Relaxed surfaces of CdZnAs4 (Pc)

Miller indices refer to the conventional cell with roughly a = 5.5 Å, b = 5.5 Å, c = 10.0 Å, beta = 90.3°. A slab's termination, or an adsorbate's site, needn't be the most stable one. Unless it was free, the lattice is the bulk crystal's, which may come from another functional.

A (001) slab (16 As, 4 Cd and 4 Zn atoms), relaxed in r2SCAN with the first 12 atoms held:
24
Lattice="5.5467 0 0 0 5.4787 0 0 0 32.3613" pbc="T T F"
Zn 3.632 1.471 12.187
As 1.891 5.167 12.309
As 0.078 0.679 13.548
As 2.833 3.313 13.639
As 1.095 2.367 14.999
Cd 4.797 4.251 15.177
Zn 1.914 1.565 17.184
As 3.656 5.261 17.307
As 5.469 0.773 18.545
As 2.714 3.408 18.636
As 4.452 2.461 19.996
Cd 0.749 4.346 20.174
As 3.806 4.928 7.104
Zn 2.113 1.119 7.678
As 5.426 0.533 8.526
As 2.768 3.269 8.649
As 4.466 2.257 10.003
Cd 0.755 4.145 10.175
Zn 3.622 1.663 22.177
As 1.875 5.369 22.304
As 0.109 0.938 23.563
As 2.772 3.478 23.634
Cd 5.007 4.189 24.765
As 1.29 2.38 25.17

A (010) slab (16 As, 4 Cd and 4 Zn atoms), relaxed in r2SCAN:
24
Lattice="5.4787 0 0 0.1885 9.9943 0 0 0 27.1913" pbc="T T F"
As 2.175 4.814 7.852
Zn 4.12 6.091 8.035
As 0.725 6.437 9.061
As 3.473 3.585 9.522
Cd 1.452 8.559 10.501
As 5.081 5.09 10.758
As 4.91 0.372 10.865
Cd 1.644 3.481 11.457
As 3.612 8.724 11.963
As 0.577 1.401 12.724
Zn 4.357 6.488 12.742
As 2.507 5.046 13.484
As 2.413 0.049 13.708
Zn 4.263 1.491 14.449
As 0.671 6.398 14.467
As 3.518 3.727 15.228
Cd 1.739 8.479 15.734
As 5.005 5.37 16.326
As 4.986 0.093 16.433
Cd 1.358 3.562 16.69
As 3.567 8.582 17.669
As 0.631 1.44 18.13
Zn 4.026 1.094 19.156
As 2.27 9.812 19.339

A (011) slab (24 As, 6 Cd and 6 Zn atoms), relaxed in r2SCAN with the first 14 atoms held:
36
Lattice="5.4787 0 0 0.1885 11.4303 0 0 0 28.4973" pbc="T T F"
Zn 4.102 0.531 11.608
Cd 1.51 8.782 12.04
As 2.448 11.08 13.011
As 4.988 5.511 13.087
As 0.406 1.27 13.19
Cd 1.416 3.685 13.154
As 0.5 7.474 14.071
As 3.301 4.736 14.68
As 3.395 10.735 15.19
As 4.894 1.066 15.376
As 2.354 6.769 15.54
Zn 4.196 8.426 15.535
Zn 4.102 3.223 16.457
Cd 1.322 0.043 16.89
As 2.647 8.703 8.021
As 4.84 2.863 8.068
Cd 1.439 6.5 8.085
As 0.528 9.998 8.235
Cd 1.158 0.989 8.691
As 0.329 4.632 9.346
As 3.299 2.052 9.816
As 3.392 8.121 10.284
As 5.143 9.847 10.49
As 2.335 4.067 10.7
Zn 4.104 5.803 10.735
As 2.333 2.304 17.922
Cd 1.297 6.326 17.936
As 4.935 8.231 17.923
As 0.421 3.868 18.074
As 0.464 10.169 18.931
As 3.115 7.577 19.438
Zn 3.871 11.171 19.906
As 3.082 2.095 20.202
Zn 4.125 5.605 20.253
As 5.138 3.473 20.362
As 2.18 9.461 20.616

A (102) slab (24 As, 6 Cd and 6 Zn atoms), relaxed in r2SCAN with the first 12 atoms held:
36
Lattice="5.5467 0 0 0 14.9705 0 0 0 23.3863" pbc="T T F"
As 2.833 0.973 10.848
As 2.714 8.458 10.848
Zn 1.914 6.117 10.997
Zn 3.632 13.603 10.997
Cd 4.797 2.698 11.367
Cd 0.749 10.183 11.367
As 3.656 4.872 12.278
As 1.891 12.357 12.278
As 1.095 1.176 12.492
As 5.469 6.436 12.539
As 4.452 8.661 12.492
As 0.078 13.922 12.539
As 2.54 5.122 6.811
As 3.006 12.607 6.811
Zn 3.518 3.154 7.752
Zn 2.029 10.639 7.752
Cd 4.439 6.449 7.99
Cd 1.108 13.934 7.99
As 1.892 1.464 8.602
As 3.655 8.949 8.602
As 1.128 5.318 8.799
As 4.418 12.804 8.799
As 0.132 3.081 8.923
As 5.415 10.566 8.923
As 2.711 4.433 14.523
As 2.835 11.918 14.523
Zn 2.089 2.063 14.591
Zn 3.458 9.548 14.591
Cd 0.621 6.008 15.065
Cd 4.925 13.493 15.065
As 3.911 0.861 15.625
As 1.636 8.347 15.625
As 5.499 2.404 16.066
As 0.047 9.889 16.066
As 4.368 4.538 16.25
As 1.179 12.023 16.25
